Relaxed surfaces of Ca3ZnAl6Pt4 (Immm)

Miller indices refer to the conventional cell with roughly a = 4.2 Å, b = 9.7 Å, c = 12.9 Å. A slab's termination, or an adsorbate's site, needn't be the most stable one. Unless it was free, the lattice is the bulk crystal's, which may come from another functional.

A (010) slab (12 Al, 6 Ca, 8 Pt and 2 Zn atoms), relaxed in RPBE with the first 12 atoms held:
28
Lattice="4.2807 0 0 0 13.1423 0 0 0 23.207" pbc="T T F"
Ca 0 0 10.731
Ca 0 4.071 10.731
Zn 2.14 6.571 10.731
Ca 0 9.071 10.731
Al 2.14 2.545 12.476
Al 2.14 10.598 12.476
Al 0 6.571 12.784
Pt 2.14 5.065 12.984
Pt 2.14 8.077 12.984
Pt 0 1.506 13.444
Pt 0 11.636 13.444
Al 2.14 0 13.644
Al 2.14 0 7.729
Al 0 3.911 7.655
Al 0 9.232 7.655
Pt 0 1.422 8.077
Pt 0 11.72 8.077
Pt 2.14 5.084 8.504
Al 0 6.571 8.451
Pt 2.14 8.058 8.504
Al 2.14 2.57 8.734
Al 2.14 10.572 8.734
Al 0 4.004 13.975
Al 0 9.138 13.975
Ca 2.14 6.571 15.507
Zn 0 0 15.714
Ca 2.14 2.351 15.807
Ca 2.14 10.792 15.807

A (010) slab (12 Al, 6 Ca, 8 Pt and 2 Zn atoms), relaxed in RPBE with the first 14 atoms held:
28
Lattice="4.2807 0 0 0 13.1423 0 0 0 23.207" pbc="T T F"
Al 0 3.911 6.405
Al 0 9.232 6.405
Al 2.14 0 6.479
Pt 0 1.422 6.827
Pt 0 11.72 6.827
Al 0 6.571 7.201
Pt 2.14 5.084 7.254
Pt 2.14 8.058 7.254
Al 2.14 2.57 7.484
Al 2.14 10.572 7.484
Ca 0 0 9.481
Ca 0 4.071 9.481
Zn 2.14 6.571 9.481
Ca 0 9.071 9.481
Al 2.14 2.567 11.377
Al 2.14 10.576 11.377
Al 0 6.571 11.541
Pt 2.14 5.07 11.694
Pt 2.14 8.072 11.694
Pt 0 1.529 12.277
Pt 0 11.613 12.277
Al 2.14 0 12.423
Al 0 4.036 12.773
Al 0 9.107 12.773
Ca 2.14 6.571 14.245
Zn 0 0 14.522
Ca 2.14 2.337 14.642
Ca 2.14 10.806 14.642

A (010) slab with N added as an adsorbate (24 Al, 12 Ca, 1 N, 16 Pt and 4 Zn atoms), relaxed in RPBE with the first 28 atoms held:
57
Lattice="8.5615 0 0 0 13.1423 0 0 0 23.207" pbc="T T F"
Al 0 3.911 6.405
Al 4.281 3.911 6.405
Al 0 9.232 6.405
Al 4.281 9.232 6.405
Al 2.14 0 6.479
Al 6.421 0 6.479
Pt 0 1.422 6.827
Pt 4.281 1.422 6.827
Pt 0 11.72 6.827
Pt 4.281 11.72 6.827
Al 0 6.571 7.201
Al 4.281 6.571 7.201
Pt 2.14 5.084 7.254
Pt 6.421 5.084 7.254
Pt 2.14 8.058 7.254
Pt 6.421 8.058 7.254
Al 2.14 2.57 7.484
Al 6.421 2.57 7.484
Al 2.14 10.572 7.484
Al 6.421 10.572 7.484
Ca 0 0 9.481
Ca 4.281 0 9.481
Ca 0 4.071 9.481
Ca 4.281 4.071 9.481
Zn 2.14 6.571 9.481
Zn 6.421 6.571 9.481
Ca 0 9.071 9.481
Ca 4.281 9.071 9.481
Al 2.153 2.556 11.39
Al 6.408 2.556 11.389
Al 0 6.578 11.437
Al 2.133 10.557 11.371
Al 6.429 10.558 11.37
Pt 6.399 5.051 11.65
Al 4.281 6.56 11.645
Pt 2.162 5.052 11.65
Pt 2.149 8.041 11.761
Pt 6.412 8.042 11.76
Pt 0 1.518 12.241
Pt 4.281 1.506 12.291
Pt 0 11.593 12.325
Pt 4.281 11.617 12.304
Al 2.135 0.009 12.421
Al 6.427 0.009 12.424
Al -0.001 4.062 12.707
Al 4.281 9.113 12.738
Al 4.28 3.996 12.818
Al 0 9.061 12.796
Ca 1.772 6.18 14.315
Ca 6.79 6.182 14.314
Zn 8.556 0.027 14.497
Zn 4.283 0.118 14.531
N 8.56 4.442 14.585
Ca 2.142 10.741 14.599
Ca 6.419 10.732 14.598
Ca 1.804 2.637 14.668
Ca 6.75 2.64 14.666

A (010) slab with N added as an adsorbate (24 Al, 12 Ca, 1 N, 16 Pt and 4 Zn atoms), relaxed in RPBE with the first 28 atoms held:
57
Lattice="8.5615 0 0 0 13.1423 0 0 0 23.207" pbc="T T F"
Al 0 3.911 6.405
Al 4.281 3.911 6.405
Al 0 9.232 6.405
Al 4.281 9.232 6.405
Al 2.14 0 6.479
Al 6.421 0 6.479
Pt 0 1.422 6.827
Pt 4.281 1.422 6.827
Pt 0 11.72 6.827
Pt 4.281 11.72 6.827
Al 0 6.571 7.201
Al 4.281 6.571 7.201
Pt 2.14 5.084 7.254
Pt 6.421 5.084 7.254
Pt 2.14 8.058 7.254
Pt 6.421 8.058 7.254
Al 2.14 2.57 7.484
Al 6.421 2.57 7.484
Al 2.14 10.572 7.484
Al 6.421 10.572 7.484
Ca 0 0 9.481
Ca 4.281 0 9.481
Ca 0 4.071 9.481
Ca 4.281 4.071 9.481
Zn 2.14 6.571 9.481
Zn 6.421 6.571 9.481
Ca 0 9.071 9.481
Ca 4.281 9.071 9.481
Al 6.421 2.544 11.382
Al 2.14 2.59 11.357
Al 2.14 10.552 11.357
Al 6.421 10.598 11.382
Al 4.284 6.571 11.547
Al 8.558 6.571 11.547
Pt 2.14 5.078 11.696
Pt 6.421 5.062 11.693
Pt 2.14 8.064 11.696
Pt 6.421 8.08 11.693
Al 2.14 0 12.319
Pt 0.023 1.52 12.275
Pt 4.258 1.52 12.275
Pt 0.023 11.623 12.275
Pt 4.258 11.623 12.275
Al 6.421 0 12.634
Al 4.287 4.031 12.771
Al 8.556 4.031 12.771
Al 4.287 9.111 12.771
Al 8.556 9.111 12.771
Ca 6.421 6.571 14.23
Ca 2.14 6.571 14.253
Zn 4.285 0 14.528
Zn 8.557 0 14.528
N 6.421 0 14.605
Ca 2.14 2.377 14.596
Ca 2.14 10.766 14.596
Ca 6.421 2.311 14.666
Ca 6.421 10.831 14.666

A (010) slab (24 Al, 12 Ca, 16 Pt and 4 Zn atoms), relaxed in RPBE with the first 28 atoms held:
56
Lattice="8.5615 0 0 0 13.1423 0 0 0 23.207" pbc="T T F"
Al 0 3.911 6.405
Al 4.281 3.911 6.405
Al 0 9.232 6.405
Al 4.281 9.232 6.405
Al 2.14 0 6.479
Al 6.421 0 6.479
Pt 0 1.422 6.827
Pt 4.281 1.422 6.827
Pt 0 11.72 6.827
Pt 4.281 11.72 6.827
Al 0 6.571 7.201
Al 4.281 6.571 7.201
Pt 2.14 5.084 7.254
Pt 6.421 5.084 7.254
Pt 2.14 8.058 7.254
Pt 6.421 8.058 7.254
Al 2.14 2.57 7.484
Al 6.421 2.57 7.484
Al 2.14 10.572 7.484
Al 6.421 10.572 7.484
Ca 0 0 9.481
Ca 4.281 0 9.481
Ca 0 4.071 9.481
Ca 4.281 4.071 9.481
Zn 2.14 6.571 9.481
Zn 6.421 6.571 9.481
Ca 0 9.071 9.481
Ca 4.281 9.071 9.481
Al 2.141 2.574 11.373
Al 6.42 2.574 11.373
Al 2.138 10.574 11.36
Al 6.423 10.575 11.36
Al 0 6.568 11.544
Al 4.28 6.57 11.556
Pt 2.142 5.075 11.7
Pt 6.419 5.075 11.7
Pt 2.141 8.07 11.702
Pt 6.42 8.071 11.701
Pt 0 1.532 12.288
Pt 4.281 1.533 12.303
Pt 0 11.61 12.297
Pt 4.28 11.617 12.274
Al 2.139 0.002 12.399
Al 6.422 0.002 12.398
Al 0 4.044 12.801
Al 4.28 4.04 12.798
Al -0.001 9.1 12.781
Al 4.28 9.114 12.774
Ca 2.126 6.549 14.256
Ca 6.434 6.55 14.255
Zn 0 13.141 14.524
Zn 4.28 13.139 14.522
Ca 2.13 2.364 14.638
Ca 6.43 2.365 14.639
Ca 2.135 10.775 14.625
Ca 6.424 10.776 14.625
